Relaxed structures from a DFT study of the bcc Mo(110) / 3.6 Cl atoms per nm² / bcc Mo(110) junction

They can include metastable forms and reference structures, such as a clean host or a free molecule. Learned potentials proposed many of the starting structures, and made any amorphous part.

One of the parted halves (Cl2Mo38), relaxed in r2SCAN with the first 16 atoms held:
40
Lattice="7.7178 0 0 2.5726 7.2764 0 0 0 34" pbc="T T F"
Mo 3.859 0 6.5
Mo 1.286 0.91 6.5
Mo 6.431 1.819 6.5
Mo 3.859 2.729 6.5
Mo 1.286 3.638 6.5
Mo 6.431 4.548 6.5
Mo 3.859 5.457 6.5
Mo 9.004 6.367 6.5
Mo 0 0 8.728
Mo 5.145 0.91 8.728
Mo 2.573 1.819 8.728
Mo 7.718 2.729 8.728
Mo 5.145 3.638 8.728
Mo 2.573 4.548 8.728
Mo 7.718 5.457 8.728
Mo 5.145 6.367 8.728
Mo 6.435 1.816 10.949
Mo 6.432 4.552 10.943
Mo 3.868 5.463 10.941
Mo 3.863 0.016 10.963
Mo 1.292 0.912 10.957
Mo 3.855 2.728 10.97
Mo 1.287 3.626 10.956
Mo 9.011 6.374 10.96
Mo 7.677 5.44 13.115
Mo 7.681 0.009 13.18
Mo 5.148 0.9 13.234
Mo 2.578 1.82 13.236
Mo 7.739 2.726 13.178
Mo 5.153 3.606 13.164
Mo 2.56 4.574 13.188
Mo 5.129 6.381 13.184
Mo 9.007 3.79 15.209
Mo 3.784 2.853 15.331
Mo 6.398 4.613 15.258
Mo 3.975 5.36 15.321
Mo 9.005 6.333 15.331
Mo 6.582 7.126 15.341
Cl 2.898 6.733 17.103
Cl 3.81 1.362 17.262

One of the parted halves (Cl2Mo46), relaxed in r2SCAN with the first 16 atoms held:
48
Lattice="7.7178 0 0 2.5726 7.2764 0 0 0 34" pbc="T T F"
Mo 3.834 0 24.385
Mo 1.262 0.91 24.385
Mo 6.407 1.819 24.385
Mo 3.834 2.729 24.385
Mo 8.979 3.638 24.385
Mo 6.407 4.548 24.385
Mo 3.834 5.458 24.385
Mo 8.979 6.367 24.385
Mo 7.693 0 26.613
Mo 5.12 0.91 26.613
Mo 2.548 1.819 26.613
Mo 7.693 2.729 26.613
Mo 5.12 3.638 26.613
Mo 2.548 4.548 26.613
Mo 7.693 5.458 26.613
Mo 5.12 6.367 26.613
Cl 3.798 1.368 13.623
Cl 2.867 6.738 13.779
Mo 6.544 7.134 15.548
Mo 3.772 2.855 15.56
Mo 6.373 4.615 15.626
Mo 3.948 5.372 15.567
Mo 8.978 6.33 15.551
Mo 8.986 3.796 15.67
Mo 5.123 0.899 17.648
Mo 2.555 1.825 17.643
Mo 7.657 0.011 17.701
Mo 7.716 2.726 17.699
Mo 5.129 3.607 17.718
Mo 2.536 4.576 17.696
Mo 5.106 6.385 17.699
Mo 7.655 5.441 17.768
Mo 3.838 0.016 19.92
Mo 1.264 0.91 19.921
Mo 6.411 1.821 19.929
Mo 3.827 2.727 19.912
Mo 8.978 3.624 19.926
Mo 6.405 4.55 19.939
Mo 3.845 5.465 19.944
Mo 8.988 6.377 19.921
Mo 5.116 0.911 22.145
Mo 7.694 0.004 22.161
Mo 2.548 1.815 22.15
Mo 7.69 2.726 22.158
Mo 5.122 3.636 22.174
Mo 2.546 4.548 22.155
Mo 7.693 5.456 22.154
Mo 5.114 6.363 22.161

One of the parted halves (ClMo40), relaxed in r2SCAN with the first 16 atoms held:
41
Lattice="7.7178 0 0 2.5726 7.2764 0 0 0 34" pbc="T T F"
Mo 3.834 0 24.385
Mo 1.262 0.91 24.385
Mo 6.407 1.819 24.385
Mo 3.834 2.729 24.385
Mo 8.979 3.638 24.385
Mo 6.407 4.548 24.385
Mo 3.834 5.458 24.385
Mo 8.979 6.367 24.385
Mo 7.693 0 26.613
Mo 5.12 0.91 26.613
Mo 2.548 1.819 26.613
Mo 7.693 2.729 26.613
Mo 5.12 3.638 26.613
Mo 2.548 4.548 26.613
Mo 7.693 5.458 26.613
Mo 5.12 6.367 26.613
Cl 6.016 2.372 15.853
Mo 5.137 0.879 17.755
Mo 2.519 1.824 17.804
Mo 7.717 2.702 17.754
Mo 5.08 3.698 17.754
Mo 2.546 4.525 17.803
Mo 7.7 5.484 17.808
Mo 5.142 6.365 17.803
Mo 2.59 7.218 17.803
Mo 1.259 0.917 19.912
Mo 6.405 1.823 19.895
Mo 3.843 2.719 19.903
Mo 8.999 3.641 19.938
Mo 6.415 4.537 19.903
Mo 3.833 5.459 19.926
Mo 8.975 6.371 19.912
Mo 6.397 7.261 19.937
Mo 5.125 3.633 22.15
Mo 7.693 0.003 22.159
Mo 5.119 0.908 22.152
Mo 2.549 1.821 22.163
Mo 7.693 2.73 22.152
Mo 2.547 4.547 22.154
Mo 7.693 5.459 22.163
Mo 5.119 6.366 22.154

One of the parted halves (Cl2Mo38), relaxed in r2SCAN with the first 16 atoms held:
40
Lattice="7.7178 0 0 2.5726 7.2764 0 0 0 34" pbc="T T F"
Mo 3.859 0 6.5
Mo 1.286 0.91 6.5
Mo 6.431 1.819 6.5
Mo 3.859 2.729 6.5
Mo 1.286 3.638 6.5
Mo 6.431 4.548 6.5
Mo 3.859 5.457 6.5
Mo 9.004 6.367 6.5
Mo 0 0 8.728
Mo 5.145 0.91 8.728
Mo 2.573 1.819 8.728
Mo 7.718 2.729 8.728
Mo 5.145 3.638 8.728
Mo 2.573 4.548 8.728
Mo 7.718 5.457 8.728
Mo 5.145 6.367 8.728
Mo 1.283 0.913 10.95
Mo 6.423 4.543 10.941
Mo 3.857 5.453 10.943
Mo 3.862 0.001 10.97
Mo 6.425 1.816 10.956
Mo 3.855 2.713 10.963
Mo 8.996 3.631 10.96
Mo 9.003 6.38 10.956
Mo 2.613 4.566 13.114
Mo 7.696 0.004 13.178
Mo 5.14 0.909 13.237
Mo 2.57 1.83 13.233
Mo 7.754 2.72 13.18
Mo 5.161 3.626 13.184
Mo 7.731 5.432 13.187
Mo 5.137 6.4 13.166
Mo 9 6.215 15.209
Mo 3.709 2.878 15.341
Mo 9.002 3.672 15.33
Mo 6.316 4.645 15.321
Mo 3.892 5.39 15.26
Mo 6.505 7.151 15.332
Cl 7.393 3.268 17.102
Cl 3.901 1.367 17.264

One of the parted halves (Mo40), relaxed in r2SCAN with the first 16 atoms held:
40
Lattice="7.7178 0 0 2.5726 7.2764 0 0 0 34" pbc="T T F"
Mo 3.834 0 24.385
Mo 1.262 0.91 24.385
Mo 6.407 1.819 24.385
Mo 3.834 2.729 24.385
Mo 8.979 3.638 24.385
Mo 6.407 4.548 24.385
Mo 3.834 5.458 24.385
Mo 8.979 6.367 24.385
Mo 7.693 0 26.613
Mo 5.12 0.91 26.613
Mo 2.548 1.819 26.613
Mo 7.693 2.729 26.613
Mo 5.12 3.638 26.613
Mo 2.548 4.548 26.613
Mo 7.693 5.458 26.613
Mo 5.12 6.367 26.613
Mo 7.693 -0.001 17.798
Mo 5.119 0.909 17.798
Mo 2.547 1.818 17.798
Mo 7.692 2.728 17.798
Mo 5.12 3.638 17.798
Mo 2.547 4.548 17.798
Mo 7.693 5.457 17.798
Mo 5.119 6.367 17.797
Mo 3.833 0 19.914
Mo 1.261 0.91 19.914
Mo 6.406 1.819 19.914
Mo 3.834 2.729 19.914
Mo 8.979 3.638 19.914
Mo 6.407 4.548 19.914
Mo 3.833 5.457 19.914
Mo 8.979 6.367 19.914
Mo 7.693 0 22.155
Mo 5.12 0.909 22.155
Mo 2.548 1.819 22.155
Mo 7.692 2.728 22.155
Mo 5.12 3.639 22.155
Mo 2.547 4.547 22.155
Mo 7.693 5.457 22.155
Mo 5.119 6.366 22.155

One of the parted halves (Mo32), relaxed in r2SCAN with the first 16 atoms held:
32
Lattice="7.7178 0 0 2.5726 7.2764 0 0 0 34" pbc="T T F"
Mo 3.859 0 6.5
Mo 1.286 0.91 6.5
Mo 6.431 1.819 6.5
Mo 3.859 2.729 6.5
Mo 1.286 3.638 6.5
Mo 6.431 4.548 6.5
Mo 3.859 5.457 6.5
Mo 9.004 6.367 6.5
Mo 0 0 8.728
Mo 5.145 0.91 8.728
Mo 2.573 1.819 8.728
Mo 7.718 2.729 8.728
Mo 5.145 3.638 8.728
Mo 2.573 4.548 8.728
Mo 7.718 5.457 8.728
Mo 5.145 6.367 8.728
Mo 3.858 0 10.96
Mo 1.287 0.91 10.96
Mo 6.431 1.819 10.96
Mo 3.86 2.729 10.96
Mo 1.286 3.638 10.96
Mo 6.432 4.549 10.96
Mo 3.858 5.457 10.96
Mo 9.005 6.367 10.96
Mo 0.001 0 13.092
Mo 5.144 0.909 13.092
Mo 2.573 1.82 13.092
Mo 7.717 2.728 13.091
Mo 5.146 3.639 13.092
Mo 2.572 4.546 13.092
Mo 7.719 5.458 13.091
Mo 5.144 6.366 13.092

One of the parted halves (Cl2Mo46), relaxed in r2SCAN with the first 16 atoms held:
48
Lattice="7.7178 0 0 2.5726 7.2764 0 0 0 34" pbc="T T F"
Mo 3.834 0 24.385
Mo 1.262 0.91 24.385
Mo 6.407 1.819 24.385
Mo 3.834 2.729 24.385
Mo 8.979 3.638 24.385
Mo 6.407 4.548 24.385
Mo 3.834 5.458 24.385
Mo 8.979 6.367 24.385
Mo 7.693 0 26.613
Mo 5.12 0.91 26.613
Mo 2.548 1.819 26.613
Mo 7.693 2.729 26.613
Mo 5.12 3.638 26.613
Mo 2.548 4.548 26.613
Mo 7.693 5.458 26.613
Mo 5.12 6.367 26.613
Cl 3.859 1.362 13.622
Cl 7.369 3.26 13.784
Mo 3.695 2.873 15.548
Mo 8.979 3.677 15.55
Mo 6.292 4.635 15.567
Mo 3.867 5.392 15.625
Mo 6.467 7.151 15.558
Mo 8.97 6.211 15.67
Mo 5.113 0.906 17.643
Mo 2.545 1.831 17.648
Mo 7.67 0.004 17.698
Mo 7.729 2.719 17.701
Mo 5.134 3.622 17.699
Mo 7.704 5.431 17.696
Mo 5.111 6.4 17.717
Mo 2.586 4.566 17.768
Mo 3.841 0.003 19.912
Mo 1.257 0.909 19.929
Mo 6.404 1.82 19.921
Mo 3.831 2.714 19.92
Mo 8.971 3.629 19.921
Mo 6.396 4.541 19.944
Mo 3.835 5.456 19.939
Mo 8.98 6.382 19.925
Mo 2.552 1.818 22.145
Mo 7.696 0.003 22.158
Mo 5.121 0.914 22.15
Mo 7.693 2.725 22.161
Mo 5.127 3.642 22.161
Mo 2.548 4.55 22.154
Mo 7.694 5.457 22.155
Mo 5.119 6.37 22.174

One of the parted halves (ClMo38), relaxed in r2SCAN with the first 16 atoms held:
39
Lattice="7.7178 0 0 2.5726 7.2764 0 0 0 34" pbc="T T F"
Mo 3.859 0 6.5
Mo 1.286 0.91 6.5
Mo 6.431 1.819 6.5
Mo 3.859 2.729 6.5
Mo 1.286 3.638 6.5
Mo 6.431 4.548 6.5
Mo 3.859 5.457 6.5
Mo 9.004 6.367 6.5
Mo 0 0 8.728
Mo 5.145 0.91 8.728
Mo 2.573 1.819 8.728
Mo 7.718 2.729 8.728
Mo 5.145 3.638 8.728
Mo 2.573 4.548 8.728
Mo 7.718 5.457 8.728
Mo 5.145 6.367 8.728
Mo 6.422 4.546 10.936
Mo 3.869 5.459 10.936
Mo 3.868 0.01 10.966
Mo 1.284 0.909 10.957
Mo 6.434 1.82 10.957
Mo 3.85 2.719 10.966
Mo 9 3.632 10.959
Mo 9.009 6.372 10.958
Mo 7.704 0.009 13.18
Mo 5.141 0.914 13.226
Mo 2.577 1.813 13.227
Mo 7.732 2.719 13.181
Mo 5.157 3.618 13.174
Mo 2.571 4.545 13.16
Mo 7.719 5.46 13.161
Mo 5.133 6.386 13.173
Mo 9.004 3.764 15.222
Mo 9.008 6.241 15.222
Mo 3.78 2.858 15.331
Mo 6.359 4.642 15.279
Mo 3.932 5.366 15.278
Mo 6.511 7.148 15.33
Cl 3.882 1.366 17.274

One of the parted halves (ClMo40), relaxed in r2SCAN with the first 16 atoms held:
41
Lattice="7.7178 0 0 2.5726 7.2764 0 0 0 34" pbc="T T F"
Mo 3.834 0 24.385
Mo 1.262 0.91 24.385
Mo 6.407 1.819 24.385
Mo 3.834 2.729 24.385
Mo 8.979 3.638 24.385
Mo 6.407 4.548 24.385
Mo 3.834 5.458 24.385
Mo 8.979 6.367 24.385
Mo 7.693 0 26.613
Mo 5.12 0.91 26.613
Mo 2.548 1.819 26.613
Mo 7.693 2.729 26.613
Mo 5.12 3.638 26.613
Mo 2.548 4.548 26.613
Mo 7.693 5.458 26.613
Mo 5.12 6.367 26.613
Cl 8.587 4.192 15.853
Mo 7.699 0.028 17.808
Mo 5.141 0.906 17.803
Mo 2.589 1.761 17.802
Mo 7.71 2.697 17.753
Mo 5.09 3.644 17.805
Mo 2.572 4.52 17.754
Mo 7.652 5.517 17.756
Mo 5.117 6.344 17.802
Mo 3.832 0.002 19.926
Mo 1.258 0.915 19.912
Mo 6.397 1.804 19.937
Mo 3.832 2.736 19.913
Mo 8.977 3.641 19.895
Mo 6.415 4.538 19.903
Mo 3.853 5.461 19.937
Mo 8.987 6.356 19.903
Mo 7.698 5.453 22.15
Mo 7.693 0.002 22.163
Mo 5.118 0.909 22.154
Mo 2.548 1.822 22.16
Mo 7.691 2.727 22.152
Mo 5.121 3.641 22.163
Mo 2.547 4.549 22.152
Mo 5.119 6.366 22.154
